Relaxed structures: Fm-3m Ag(111) on Fm-3m BaTe(100)

10 cells of Ag(111) on 3 of BaTe(100), with [1-21] along [011]; the film is strained by +3.2% and −0.7% in the plane and −0.8% along its normal. The learned potential PET-MAD placed the film on the substrate, for up to three pairs of terminations. DFT then relaxed up to 6 Å on each side of the interface, with the rest of the substrate held and the rest of the film rigid, and the same atoms of each slab alone.

The interface (Ag50Ba18Te18), relaxed in r2SCAN+rVV10:
86
Lattice="4.9642 0 0 0 14.8927 0 0 0 43.2" pbc="T T F"
Te 0.005 0.005 6.747
Te 0.005 4.969 6.747
Te 0.005 9.933 6.747
Ba 2.488 2.485 6.827
Ba 2.488 7.449 6.827
Ba 2.488 12.414 6.827
Ba 0.006 0.006 10.228
Te 2.486 2.488 10.248
Ba 0.006 4.97 10.228
Te 2.486 7.453 10.248
Ba 0.006 9.934 10.228
Te 2.486 12.417 10.248
Te 0 0 13.75
Ba 2.482 2.482 13.75
Te 0 4.964 13.75
Ba 2.482 7.446 13.75
Te 0 9.928 13.75
Ba 2.482 12.411 13.75
Ba 0 0 17.26
Te 2.482 2.482 17.26
Ba 0 4.964 17.26
Te 2.482 7.446 17.26
Ba 0 9.928 17.26
Te 2.482 12.411 17.26
Te 4.955 4.959 20.735
Te 4.952 9.923 20.737
Te 4.952 14.887 20.737
Ba 2.471 2.476 20.773
Ba 2.472 7.441 20.773
Ba 2.469 12.405 20.776
Ba 4.924 4.952 24.199
Ba 4.944 9.913 24.205
Ba 4.949 14.883 24.204
Te 2.457 2.474 24.29
Te 2.456 7.428 24.288
Te 2.458 12.399 24.296
Ag 3.66 1.9 27.098
Ag 1.199 3.394 27.138
Ag 3.665 7.871 27.091
Ag 1.174 12.331 27.079
Ag 1.202 6.377 27.155
Ag 3.65 10.843 27.226
Ag 3.645 13.819 27.206
Ag 1.178 0.415 27.277
Ag 3.674 4.885 27.284
Ag 1.184 9.355 27.267
Ag 2.914 0.431 29.502
Ag 0.403 1.933 29.493
Ag 2.897 3.37 29.51
Ag 0.455 4.882 29.488
Ag 2.899 6.399 29.51
Ag 0.402 7.84 29.492
Ag 2.913 9.334 29.505
Ag 0.428 10.871 29.495
Ag 2.884 12.333 29.516
Ag 0.422 13.787 29.494
Ag 4.618 0.416 31.822
Ag 2.136 1.905 31.822
Ag 4.618 3.394 31.822
Ag 2.136 4.883 31.822
Ag 4.618 6.373 31.822
Ag 2.136 7.862 31.822
Ag 4.618 9.351 31.822
Ag 2.136 10.841 31.822
Ag 4.618 12.33 31.822
Ag 2.136 13.819 31.822
Ag 1.359 0.417 34.137
Ag 3.842 1.906 34.137
Ag 1.359 3.396 34.137
Ag 3.842 4.885 34.137
Ag 1.359 6.374 34.137
Ag 3.842 7.863 34.137
Ag 1.359 9.353 34.137
Ag 3.842 10.842 34.137
Ag 1.359 12.331 34.137
Ag 3.842 13.82 34.137
Ag 3.055 0.417 36.469
Ag 0.573 1.906 36.469
Ag 3.055 3.396 36.469
Ag 0.573 4.885 36.469
Ag 3.055 6.374 36.469
Ag 0.573 7.863 36.469
Ag 3.055 9.353 36.469
Ag 0.573 10.842 36.469
Ag 3.055 12.331 36.469
Ag 0.573 13.821 36.469

The strained slab of Fm-3m Ag(111) alone (Ag50), relaxed in r2SCAN+rVV10:
50
Lattice="4.9642 0 0 0 14.8927 0 0 0 22.4" pbc="T T F"
Ag 1.172 0.41 6.583
Ag 3.655 1.902 6.582
Ag 1.174 3.389 6.583
Ag 3.656 4.879 6.582
Ag 1.174 6.367 6.582
Ag 3.655 7.857 6.583
Ag 1.173 9.346 6.582
Ag 3.654 10.836 6.583
Ag 1.172 12.325 6.583
Ag 3.654 13.815 6.583
Ag 2.887 0.411 8.888
Ag 0.405 1.9 8.888
Ag 2.887 3.389 8.889
Ag 0.405 4.878 8.889
Ag 2.887 6.367 8.889
Ag 0.405 7.856 8.888
Ag 2.887 9.346 8.889
Ag 0.405 10.835 8.889
Ag 2.887 12.325 8.888
Ag 0.405 13.814 8.889
Ag 4.596 0.411 11.205
Ag 2.114 1.9 11.205
Ag 4.596 3.389 11.205
Ag 2.114 4.878 11.205
Ag 4.596 6.368 11.205
Ag 2.114 7.857 11.205
Ag 4.596 9.346 11.205
Ag 2.114 10.835 11.205
Ag 4.596 12.325 11.205
Ag 2.114 13.814 11.205
Ag 1.338 0.412 13.52
Ag 3.82 1.901 13.52
Ag 1.338 3.39 13.52
Ag 3.82 4.88 13.52
Ag 1.338 6.369 13.52
Ag 3.82 7.858 13.52
Ag 1.338 9.348 13.52
Ag 3.82 10.837 13.52
Ag 1.338 12.326 13.52
Ag 3.82 13.815 13.52
Ag 3.033 0.412 15.852
Ag 0.551 1.901 15.852
Ag 3.033 3.391 15.852
Ag 0.551 4.88 15.852
Ag 3.033 6.369 15.852
Ag 0.551 7.858 15.852
Ag 3.033 9.348 15.852
Ag 0.551 10.837 15.852
Ag 3.033 12.326 15.852
Ag 0.551 13.815 15.852
